Relaxed point defects in BaSn3O4 (P-62c)

Each is one defect in a periodic cell, named by the atoms that it adds and removes. Nearby atoms may have rearranged, and its site needn't be the most stable one. Unless it was free, the lattice is the bulk crystal's, which may come from another functional.

One interstitial Mn atom (Ba6MnO24Sn18, charge +3, atomic moments summing to 3.8 μB), loosely relaxed in r2SCAN:
49
Lattice="7.7079 0 -6.0686 -3.8539 6.6752 -6.0686 3.8539 6.6752 6.0686" pbc="T T T"
Sn 3.521 7.805 -7.998
Sn 1.841 5.423 -7.55
Sn 5.986 5.564 -7.589
Mn 4.522 9.674 -6.377
O 2.827 8.922 -6.177
O 6.19 2.538 -6.095
O 6.142 10.624 -6.126
O 2.373 4.218 -6.045
O 6.863 6.632 -6.043
O -0.852 6.758 -6.014
Sn 5.556 1.154 -4.736
O 3.792 2.303 -4.593
Sn 5.974 7.723 -4.583
O 0.155 8.961 -4.582
Ba 7.696 4.326 -4.48
Sn 3.791 4.437 -4.522
Ba -0.008 4.472 -4.493
Sn -1.684 7.844 -4.48
Sn 1.985 7.86 -4.479
O 7.702 8.913 -4.483
Sn 7.549 11.025 -4.527
Ba 3.601 11.468 -4.235
O 6.207 2.27 -3.097
O 2.497 9.245 -3.054
O 2.411 4.172 -3.01
O -0.78 6.706 -2.995
O 6.722 6.652 -3.006
O 6.124 10.841 -3.038
Sn 9.676 5.508 -1.552
Sn -0.097 2.289 -1.513
Ba 3.851 2.322 -1.51
O 0.043 4.419 -1.473
Sn 1.905 5.472 -1.465
Ba 0.17 8.886 -1.531
Ba 7.667 8.934 -1.527
Sn 3.823 9.036 -1.463
O 3.798 11.246 -1.469
Sn 5.878 5.583 -1.433
Sn 1.934 12.443 -1.376
O 7.776 4.462 -1.311
O 6.684 6.767 0.05
O 2.391 9.241 0.013
O 2.396 4.141 0.052
Sn 3.782 4.431 1.54
Sn 5.789 7.927 1.54
Sn 1.934 7.914 1.551
O 2.421 4.115 3.075
O 6.665 6.862 3.135
O 2.369 9.271 3.051

One interstitial Mn atom (Ba6MnO24Sn18, charge +1, atomic moments summing to 3.8 μB), loosely relaxed in r2SCAN:
49
Lattice="7.7079 0 -6.0686 -3.8539 6.6752 -6.0686 3.8539 6.6752 6.0686" pbc="T T T"
Sn 1.866 5.465 -7.609
Sn 5.867 5.576 -7.618
Sn 3.786 8.95 -7.63
O 6.027 2.908 -6.099
O 2.373 4.134 -6.097
O -0.681 6.668 -6.079
O 6.768 6.663 -6.093
O 2.397 9.185 -6.108
O 6.116 10.619 -6.11
Sn 5.774 1.385 -4.694
Sn 3.773 4.401 -4.584
Ba 7.705 4.547 -4.557
Sn -1.679 7.721 -4.588
Sn 5.847 7.753 -4.583
Sn 1.928 7.854 -4.58
Sn 7.491 10.996 -4.589
Ba 3.774 11.085 -4.558
O 3.851 2.224 -4.547
Ba 0.043 4.391 -4.543
O 0.032 8.908 -4.541
O 7.694 8.9 -4.542
O 6.257 2.553 -3.09
O -0.869 6.654 -3.055
O 2.383 9.191 -3.05
O 2.403 4.109 -3.041
O 6.763 6.686 -3.047
O 6.165 10.761 -3.047
Ba 3.919 2.262 -1.575
O 0.012 4.444 -1.571
O 7.661 4.44 -1.574
Ba 7.611 8.922 -1.561
Sn 9.547 5.325 -1.534
Sn 1.914 5.434 -1.531
Sn 5.855 5.61 -1.528
Ba 0.029 8.841 -1.536
Sn 3.753 8.951 -1.52
O 3.822 11.097 -1.537
Sn 2.132 12.342 -1.508
Sn -0.243 2.358 -1.436
O 2.386 4.092 -0.015
O 6.803 6.668 -0.015
O 2.369 9.196 0.004
Mn 0.03 13.284 -0.024
Sn 3.761 4.367 1.505
Sn 5.906 7.748 1.511
Sn 1.874 7.882 1.521
O 2.358 4.072 3.005
O 6.862 6.651 2.993
O 2.355 9.22 3.028

One interstitial Mn atom (Ba6MnO24Sn18, charge -1, atomic moments summing to 2.5 μB), relaxed in r2SCAN:
49
Lattice="7.7079 0 -6.0686 -3.8539 6.6752 -6.0686 3.8539 6.6752 6.0686" pbc="T T T"
Sn 1.843 5.47 -7.604
Sn 5.904 5.531 -7.61
Sn 3.823 9.021 -7.607
O 6.007 2.991 -6.08
O 2.387 4.131 -6.089
Mn -3.848 6.678 -6.059
O -0.414 6.655 -6.078
O 6.795 6.656 -6.087
O 2.397 9.217 -6.088
O 5.968 10.396 -6.073
Sn 5.883 1.407 -4.681
Sn -1.715 7.552 -4.67
Sn 7.403 11.064 -4.671
Sn 3.818 4.398 -4.587
Sn 1.901 7.847 -4.59
Sn 5.857 7.779 -4.591
O 3.884 2.235 -4.516
Ba 0.066 4.352 -4.516
Ba 7.766 4.557 -4.511
O -0.001 8.875 -4.522
O 7.699 8.917 -4.536
Ba 3.734 11.123 -4.511
O 6.263 2.642 -3.059
O -0.824 6.603 -3.056
O 2.44 4.121 -3.033
O 6.791 6.724 -3.041
O 2.352 9.181 -3.037
O 6.146 10.759 -3.049
Ba 3.942 2.276 -1.569
O 0.049 4.413 -1.551
O 7.71 4.505 -1.557
Ba 0.001 8.808 -1.563
Ba 7.638 8.942 -1.569
Sn 1.918 5.432 -1.522
Sn 5.902 5.63 -1.529
Sn 3.746 8.965 -1.526
O 3.803 11.093 -1.545
Sn -0.262 2.276 -1.388
Sn 9.718 5.319 -1.383
Sn 2.108 12.437 -1.383
O 2.422 4.124 0.003
O 6.777 6.699 0.014
O 2.375 9.187 0.01
Sn 3.784 4.327 1.547
Sn 5.926 7.793 1.549
Sn 1.86 7.9 1.544
O 2.383 4.085 3.049
O 6.837 6.679 3.039
O 2.357 9.251 3.034

One interstitial Mn atom (Ba6MnO24Sn18, charge -3, atomic moments summing to 2.5 μB), relaxed in r2SCAN:
49
Lattice="7.7079 0 -6.0686 -3.8539 6.6752 -6.0686 3.8539 6.6752 6.0686" pbc="T T T"
Sn 1.881 5.478 -7.617
Sn 5.899 5.524 -7.598
Sn 3.819 8.992 -7.612
O 6.034 2.916 -6.088
O 2.383 4.129 -6.097
O 6.799 6.645 -6.077
O -0.448 6.688 -6.066
O 2.373 9.228 -6.099
O 6.004 10.45 -6.093
Mn -3.823 6.669 -6.029
Sn 5.848 1.31 -4.675
Sn 7.484 11.05 -4.688
Sn 3.821 4.385 -4.61
Sn -1.788 7.622 -4.642
Sn 5.834 7.768 -4.602
Sn 1.889 7.857 -4.602
O 3.817 2.249 -4.545
Ba 0.034 4.376 -4.5
Ba 7.794 4.511 -4.485
O 0.04 8.93 -4.519
O 7.684 8.858 -4.524
Ba 3.785 11.141 -4.524
O 6.248 2.575 -3.066
O 6.199 10.77 -3.059
O 2.443 4.172 -3.039
O -0.854 6.627 -3.045
O 6.712 6.677 -3.043
O 2.409 9.172 -3.048
Ba 3.901 2.254 -1.58
Ba -0.01 8.857 -1.589
Ba 7.644 8.892 -1.574
O 0.05 4.452 -1.536
O 7.665 4.452 -1.544
Sn 1.914 5.475 -1.517
Sn 5.865 5.574 -1.512
Sn 3.777 8.964 -1.511
O 3.862 11.094 -1.524
Sn -0.173 2.244 -1.392
Sn 9.714 5.451 -1.393
Sn 2.087 12.393 -1.365
O 2.428 4.169 0.009
O 6.717 6.698 0.006
O 2.364 9.175 0
Sn 3.824 4.385 1.531
Sn 1.872 7.864 1.549
Sn 5.865 7.79 1.557
O 6.795 6.67 3.04
O 2.393 9.21 3.037
O 2.44 4.186 3.052

One interstitial Mn atom (Ba6MnO24Sn18, charge -2, atomic moments summing to 3 μB), loosely relaxed in r2SCAN:
49
Lattice="7.7079 0 -6.0686 -3.8539 6.6752 -6.0686 3.8539 6.6752 6.0686" pbc="T T T"
Mn 3.856 6.677 -12.123
Sn 1.857 5.479 -7.61
Sn 5.901 5.528 -7.607
Sn 3.821 9.009 -7.606
O 6.022 2.952 -6.084
O 2.383 4.132 -6.095
O -0.449 6.661 -6.071
O 6.797 6.655 -6.084
O 2.384 9.228 -6.093
O 5.998 10.413 -6.078
Sn 5.863 1.359 -4.669
Sn -1.748 7.588 -4.655
Sn 7.452 11.069 -4.669
Sn 3.815 4.395 -4.601
Sn 5.851 7.779 -4.597
Sn 1.896 7.851 -4.599
O 3.85 2.251 -4.529
Ba 0.05 4.353 -4.509
Ba 7.771 4.525 -4.505
O 0.018 8.898 -4.526
O 7.693 8.89 -4.531
Ba 3.764 11.136 -4.51
O 6.261 2.625 -3.059
O -0.828 6.605 -3.057
O 6.168 10.767 -3.052
O 2.441 4.147 -3.036
O 6.768 6.702 -3.043
O 2.385 9.172 -3.045
Ba 3.917 2.256 -1.576
Ba 0.008 8.823 -1.574
Ba 7.649 8.93 -1.572
O 0.045 4.435 -1.536
O 7.699 4.487 -1.538
Sn 1.911 5.451 -1.518
Sn 5.891 5.612 -1.52
Sn 3.765 8.968 -1.518
O 3.83 11.095 -1.535
Sn -0.214 2.258 -1.397
Sn 9.715 5.361 -1.385
Sn 2.077 12.416 -1.386
O 2.422 4.137 0.003
O 6.759 6.704 0.01
O 2.372 9.178 0.004
Sn 3.795 4.352 1.542
Sn 5.896 7.799 1.549
Sn 1.865 7.885 1.546
O 6.815 6.68 3.037
O 2.366 9.233 3.037
O 2.402 4.113 3.052

One interstitial Mn atom (Ba6MnO24Sn18, atomic moments summing to 4.4 μB), relaxed in r2SCAN:
49
Lattice="7.7079 0 -6.0686 -3.8539 6.6752 -6.0686 3.8539 6.6752 6.0686" pbc="T T T"
Sn 1.887 5.463 -7.612
Sn 5.868 5.584 -7.615
Sn 3.781 8.95 -7.631
O 6.067 2.794 -6.101
O 2.369 4.133 -6.094
O -0.824 6.697 -6.093
O 6.774 6.661 -6.087
O 2.382 9.2 -6.113
O 6.178 10.736 -6.094
Sn 5.737 1.298 -4.659
O 3.813 2.236 -4.55
Ba -0.002 4.416 -4.556
Sn 3.767 4.387 -4.582
Ba 7.698 4.495 -4.566
Sn 5.855 7.755 -4.583
Sn 1.915 7.875 -4.584
O 7.695 8.873 -4.566
Sn 7.593 11.005 -4.557
Ba 3.831 11.104 -4.576
Sn -1.741 7.781 -4.543
O 0.04 8.924 -4.547
O 6.255 2.532 -3.092
O -0.879 6.67 -3.051
O 6.755 6.667 -3.055
O 2.41 9.191 -3.053
O 2.381 4.133 -3.049
O 6.205 10.772 -3.049
Ba 3.869 2.233 -1.569
O 7.67 4.427 -1.554
O -0.005 4.462 -1.552
Sn 9.549 5.409 -1.557
Sn -0.174 2.331 -1.464
Sn 1.892 5.452 -1.533
Sn 5.859 5.587 -1.53
Ba 0.025 8.887 -1.526
Ba 7.633 8.902 -1.55
Sn 3.786 8.954 -1.525
O 3.855 11.101 -1.52
Sn 2.081 12.269 -1.545
O 2.384 4.115 -0.017
O 6.779 6.668 -0.02
O 2.388 9.172 -0.006
Mn 0.062 13.259 -0.019
Sn 3.774 4.387 1.498
Sn 5.874 7.745 1.513
Sn 1.884 7.858 1.516
O 2.382 4.112 3.013
O 6.83 6.642 2.992
O 2.364 9.19 3.03

One interstitial Mn atom (Ba6MnO24Sn18, charge +2, atomic moments summing to 4.6 μB), loosely relaxed in r2SCAN:
49
Lattice="7.7079 0 -6.0686 -3.8539 6.6752 -6.0686 3.8539 6.6752 6.0686" pbc="T T T"
Sn 3.439 7.767 -7.942
Sn 1.788 5.381 -7.533
Sn 5.978 5.56 -7.537
Mn 4.563 9.675 -6.534
O 2.753 8.921 -6.183
O 6.197 2.546 -6.074
O 6.163 10.745 -6.108
O 2.346 4.195 -6.024
O 6.885 6.64 -6.025
O -0.84 6.722 -6.011
Sn 5.55 1.16 -4.723
O 3.786 2.304 -4.585
Sn 5.941 7.734 -4.557
O 0.146 8.945 -4.596
Sn 3.775 4.438 -4.508
Ba -0.022 4.456 -4.471
Sn -1.701 7.831 -4.488
Sn 1.976 7.841 -4.503
O 7.709 8.942 -4.526
Sn 7.56 11.054 -4.533
Ba 7.716 4.325 -4.426
Ba 3.638 11.392 -4.288
O 6.163 2.269 -3.071
O 2.409 4.166 -2.987
O -0.823 6.7 -2.981
O 6.802 6.719 -2.998
O 2.472 9.215 -3.046
O 6.135 10.844 -3.029
Sn 9.686 5.572 -1.564
Sn -0.089 2.286 -1.492
Ba 3.838 2.329 -1.493
O 0.047 4.417 -1.476
O 7.796 4.604 -1.486
Sn 5.94 5.617 -1.47
Ba 0.154 8.881 -1.515
Sn 3.815 8.991 -1.471
Ba 7.679 8.952 -1.532
O 3.775 11.197 -1.492
Sn 1.897 5.479 -1.448
Sn 1.948 12.425 -1.394
O 2.399 9.227 0.016
O 2.401 4.157 0.068
O 6.722 6.764 0.071
Sn 5.801 7.9 1.548
Sn 3.8 4.414 1.551
Sn 1.906 7.908 1.556
O 2.46 4.124 3.101
O 6.706 6.823 3.123
O 2.375 9.249 3.064
